Relaxed structures: Fm-3m NaCl(100) on R-3m Bi2Te3(0001)

8 cells of NaCl(100) on 7 of Bi2Te3(0001), with [01-1] along [10-10]; the film is strained by −2.1% and −3.1% in the plane and +1.2% along its normal. The learned potential PET-MAD placed the film on the substrate, for up to three pairs of terminations. DFT then relaxed up to 6 Å on each side of the interface, with the rest of the substrate held and the rest of the film rigid, and the same atoms of each slab alone.

The interface (42 Bi, 56 Cl, 56 Na and 63 Te atoms), relaxed in r2SCAN+rVV10:
217
Lattice="0 7.6092 0 -15.3761 -3.8046 0 0 0 64" pbc="T T F"
Te -15.369 -3.8 7.608
Te -13.172 0.005 7.608
Te -8.779 0.005 7.608
Te -4.386 0.005 7.608
Te -10.976 3.81 7.608
Te -6.583 3.81 7.608
Te -2.189 3.81 7.608
Bi -13.173 -2.531 9.315
Bi -15.369 1.273 9.315
Bi -10.976 1.273 9.315
Bi -6.583 1.273 9.315
Bi -2.19 1.273 9.315
Bi -8.78 5.078 9.315
Bi -4.386 5.078 9.315
Te -15.373 -1.264 11.379
Te -10.979 -1.264 11.379
Te -6.586 -1.264 11.379
Te -13.176 2.54 11.379
Te -8.783 2.54 11.379
Te -4.39 2.54 11.379
Te -2.193 6.345 11.379
Bi -13.179 0 13.415
Bi -8.786 0 13.415
Bi -4.393 0 13.415
Bi 0 0 13.415
Bi -10.983 3.805 13.415
Bi -6.59 3.805 13.415
Bi -2.197 3.805 13.415
Te -13.179 -2.536 15.134
Te -10.983 1.268 15.134
Te -6.59 1.268 15.134
Te -2.197 1.268 15.134
Te -8.786 5.073 15.134
Te -4.393 5.073 15.134
Te 0 5.073 15.134
Te -10.983 -1.268 18.147
Te -6.59 -1.268 18.147
Te -13.179 2.536 18.147
Te -8.786 2.536 18.147
Te -4.393 2.536 18.147
Te 0 2.536 18.147
Te -2.197 6.341 18.147
Bi -13.18 0 19.866
Bi -8.786 0 19.866
Bi -4.393 0 19.866
Bi 0 0 19.866
Bi -10.983 3.805 19.866
Bi -6.59 3.805 19.866
Bi -2.197 3.805 19.866
Te -13.179 -2.536 21.904
Te -10.983 1.268 21.904
Te -6.59 1.268 21.904
Te -2.197 1.268 21.904
Te -8.786 5.073 21.904
Te -4.393 5.073 21.904
Te 0 5.073 21.904
Bi -10.983 -1.268 23.942
Bi -6.59 -1.268 23.942
Bi -13.179 2.536 23.942
Bi -8.786 2.536 23.942
Bi -4.393 2.536 23.942
Bi 0 2.536 23.942
Bi -2.197 6.341 23.942
Te -13.179 0 25.662
Te -8.786 0 25.662
Te -4.393 0 25.662
Te 0 0 25.662
Te -10.983 3.805 25.662
Te -6.59 3.805 25.662
Te -2.197 3.805 25.662
Te -13.179 -2.536 28.674
Te -10.983 1.268 28.674
Te -6.59 1.268 28.674
Te -2.197 1.268 28.674
Te -8.786 5.073 28.674
Te -4.393 5.073 28.674
Te 0 5.073 28.674
Bi -10.983 -1.268 30.393
Bi -6.59 -1.268 30.393
Bi -13.179 2.536 30.393
Bi -8.786 2.536 30.393
Bi -4.393 2.536 30.393
Bi 0 2.536 30.393
Bi -2.197 6.341 30.393
Te -13.183 -0.002 32.436
Te -8.788 0 32.439
Te -4.393 -0.003 32.435
Te -10.984 3.795 32.427
Te -6.592 3.795 32.428
Te -2.201 3.799 32.431
Te 0.001 7.602 32.43
Bi -13.193 -2.563 34.478
Bi -15.368 1.244 34.469
Bi -10.982 1.244 34.465
Bi -6.599 1.244 34.463
Bi -2.212 1.243 34.471
Bi -8.789 5.045 34.482
Bi -4.386 5.046 34.478
Te -15.37 -1.289 36.169
Te -10.983 -1.292 36.169
Te -6.597 -1.291 36.169
Te -13.191 2.519 36.17
Te -8.788 2.519 36.169
Te -4.387 2.518 36.17
Te -2.209 6.321 36.17
Na -14.595 -1.285 39.548
Cl -12.672 0.611 39.459
Cl -8.831 0.609 39.462
Cl -4.988 0.612 39.461
Cl -1.141 0.617 39.459
Na -14.595 2.519 39.533
Na -10.751 2.52 39.538
Na -6.91 2.52 39.538
Na -3.065 2.519 39.532
Cl -12.672 4.427 39.466
Cl -8.831 4.43 39.468
Cl -4.989 4.426 39.465
Cl -1.142 4.421 39.458
Na -3.066 6.324 39.545
Na -10.751 -1.285 39.56
Na -6.909 -1.285 39.56
Cl -14.597 -1.288 42.315
Cl -10.753 -1.288 42.32
Cl -6.909 -1.288 42.32
Na -12.675 0.614 42.287
Na -8.831 0.614 42.289
Na -4.986 0.614 42.287
Na -1.143 0.614 42.284
Cl -14.597 2.516 42.308
Cl -10.753 2.516 42.309
Cl -6.909 2.516 42.309
Cl -3.065 2.516 42.308
Na -12.676 4.419 42.289
Na -8.831 4.419 42.289
Na -4.986 4.418 42.289
Na -1.143 4.419 42.287
Cl -3.065 6.321 42.314
Na -14.598 -1.289 45.114
Na -10.753 -1.289 45.114
Na -6.909 -1.289 45.114
Cl -12.675 0.613 45.114
Cl -8.831 0.613 45.114
Cl -4.987 0.613 45.114
Cl -1.143 0.613 45.114
Na -14.598 2.515 45.114
Na -10.753 2.516 45.114
Na -6.909 2.515 45.114
Na -3.065 2.515 45.114
Cl -12.675 4.418 45.114
Cl -8.831 4.418 45.114
Cl -4.987 4.418 45.114
Cl -1.143 4.418 45.114
Na -3.065 6.32 45.114
Cl -14.598 -1.289 47.924
Cl -10.753 -1.289 47.924
Cl -6.909 -1.289 47.924
Na -12.675 0.613 47.924
Na -8.831 0.613 47.924
Na -4.987 0.613 47.924
Na -1.143 0.613 47.924
Cl -14.598 2.515 47.924
Cl -10.753 2.516 47.924
Cl -6.909 2.515 47.924
Cl -3.065 2.515 47.924
Na -12.675 4.418 47.924
Na -8.831 4.418 47.924
Na -4.987 4.418 47.924
Na -1.143 4.418 47.924
Cl -3.065 6.32 47.924
Na -14.598 -1.289 50.733
Na -10.753 -1.289 50.733
Na -6.909 -1.289 50.733
Cl -12.675 0.613 50.733
Cl -8.831 0.613 50.733
Cl -4.987 0.613 50.733
Cl -1.143 0.613 50.733
Na -14.598 2.515 50.733
Na -10.753 2.516 50.733
Na -6.909 2.515 50.733
Na -3.065 2.515 50.733
Cl -12.675 4.418 50.733
Cl -8.831 4.418 50.733
Cl -4.987 4.418 50.733
Cl -1.143 4.418 50.733
Na -3.065 6.32 50.733
Cl -14.592 -1.288 53.528
Cl -10.748 -1.288 53.528
Cl -6.904 -1.288 53.528
Cl -14.592 2.517 53.528
Cl -10.748 2.517 53.528
Cl -6.904 2.517 53.528
Cl -3.06 2.517 53.528
Cl -3.06 6.321 53.528
Na -12.666 0.618 53.56
Na -8.822 0.618 53.56
Na -4.978 0.618 53.56
Na -1.134 0.618 53.56
Na -12.666 4.423 53.56
Na -8.822 4.423 53.56
Na -4.978 4.423 53.56
Na -1.134 4.423 53.56
Na -14.594 -1.289 56.292
Na -10.75 -1.289 56.292
Na -6.906 -1.289 56.292
Na -14.594 2.515 56.292
Na -10.75 2.515 56.292
Na -6.906 2.515 56.292
Na -3.062 2.515 56.292
Na -3.062 6.32 56.292
Cl -12.672 0.612 56.409
Cl -8.828 0.612 56.409
Cl -4.984 0.612 56.409
Cl -1.14 0.612 56.409
Cl -12.672 4.417 56.409
Cl -8.828 4.417 56.409
Cl -4.984 4.417 56.409
Cl -1.14 4.417 56.409

The strained slab of Fm-3m NaCl(100) alone (56 Cl and 56 Na atoms), relaxed in r2SCAN+rVV10:
112
Lattice="0 7.6092 0 -15.3761 -3.8046 0 0 0 30.24" pbc="T T F"
Cl -12.675 0.608 6.64
Cl -8.831 0.609 6.642
Cl -4.987 0.608 6.641
Cl -1.142 0.609 6.645
Cl -12.674 4.412 6.642
Cl -8.831 4.414 6.639
Cl -4.986 4.413 6.64
Cl -1.143 4.413 6.642
Na -14.596 -1.294 6.76
Na -10.753 -1.292 6.759
Na -6.91 -1.293 6.761
Na -14.598 2.512 6.759
Na -10.753 2.51 6.758
Na -6.91 2.51 6.758
Na -3.064 2.51 6.757
Na -3.063 6.317 6.758
Cl -14.599 -1.293 9.515
Cl -10.754 -1.294 9.511
Cl -6.911 -1.294 9.515
Na -12.677 0.61 9.473
Na -8.832 0.609 9.476
Na -4.991 0.609 9.476
Na -1.143 0.61 9.482
Cl -14.597 2.512 9.513
Cl -10.754 2.51 9.513
Cl -6.912 2.511 9.511
Cl -3.068 2.512 9.515
Na -12.676 4.414 9.476
Na -8.833 4.414 9.472
Na -4.989 4.414 9.471
Na -1.143 4.414 9.474
Cl -3.065 6.317 9.513
Na -14.599 -1.292 12.307
Na -10.755 -1.292 12.307
Na -6.911 -1.292 12.307
Cl -12.677 0.61 12.307
Cl -8.833 0.61 12.307
Cl -4.989 0.61 12.307
Cl -1.145 0.61 12.307
Na -14.599 2.513 12.307
Na -10.755 2.513 12.307
Na -6.911 2.512 12.307
Na -3.067 2.513 12.307
Cl -12.677 4.415 12.307
Cl -8.833 4.415 12.307
Cl -4.989 4.415 12.307
Cl -1.145 4.415 12.307
Na -3.067 6.317 12.307
Cl -14.599 -1.292 15.116
Cl -10.755 -1.292 15.116
Cl -6.911 -1.292 15.116
Na -12.677 0.61 15.116
Na -8.833 0.61 15.116
Na -4.989 0.61 15.116
Na -1.145 0.61 15.116
Cl -14.599 2.513 15.116
Cl -10.755 2.513 15.116
Cl -6.911 2.512 15.116
Cl -3.067 2.513 15.116
Na -12.677 4.415 15.116
Na -8.833 4.415 15.116
Na -4.989 4.415 15.116
Na -1.145 4.415 15.116
Cl -3.067 6.317 15.116
Na -14.599 -1.292 17.926
Na -10.755 -1.292 17.926
Na -6.911 -1.292 17.926
Cl -12.677 0.61 17.926
Cl -8.833 0.61 17.926
Cl -4.989 0.61 17.926
Cl -1.145 0.61 17.926
Na -14.599 2.513 17.926
Na -10.755 2.513 17.926
Na -6.911 2.512 17.926
Na -3.067 2.513 17.926
Cl -12.677 4.415 17.926
Cl -8.833 4.415 17.926
Cl -4.989 4.415 17.926
Cl -1.145 4.415 17.926
Na -3.067 6.317 17.926
Cl -14.594 -1.291 20.721
Cl -10.75 -1.291 20.721
Cl -6.906 -1.291 20.721
Cl -14.594 2.514 20.721
Cl -10.75 2.514 20.721
Cl -6.906 2.514 20.721
Cl -3.062 2.514 20.721
Cl -3.062 6.318 20.721
Na -12.667 0.615 20.752
Na -8.823 0.615 20.752
Na -4.979 0.615 20.752
Na -1.135 0.615 20.752
Na -12.667 4.42 20.752
Na -8.823 4.42 20.752
Na -4.979 4.42 20.752
Na -1.135 4.42 20.752
Na -14.595 -1.292 23.485
Na -10.751 -1.292 23.485
Na -6.907 -1.292 23.485
Na -14.595 2.512 23.485
Na -10.751 2.512 23.485
Na -6.907 2.512 23.485
Na -3.063 2.512 23.485
Na -3.063 6.317 23.485
Cl -12.673 0.609 23.601
Cl -8.829 0.609 23.601
Cl -4.985 0.609 23.601
Cl -1.141 0.609 23.601
Cl -12.673 4.414 23.601
Cl -8.829 4.414 23.601
Cl -4.985 4.414 23.601
Cl -1.141 4.414 23.601
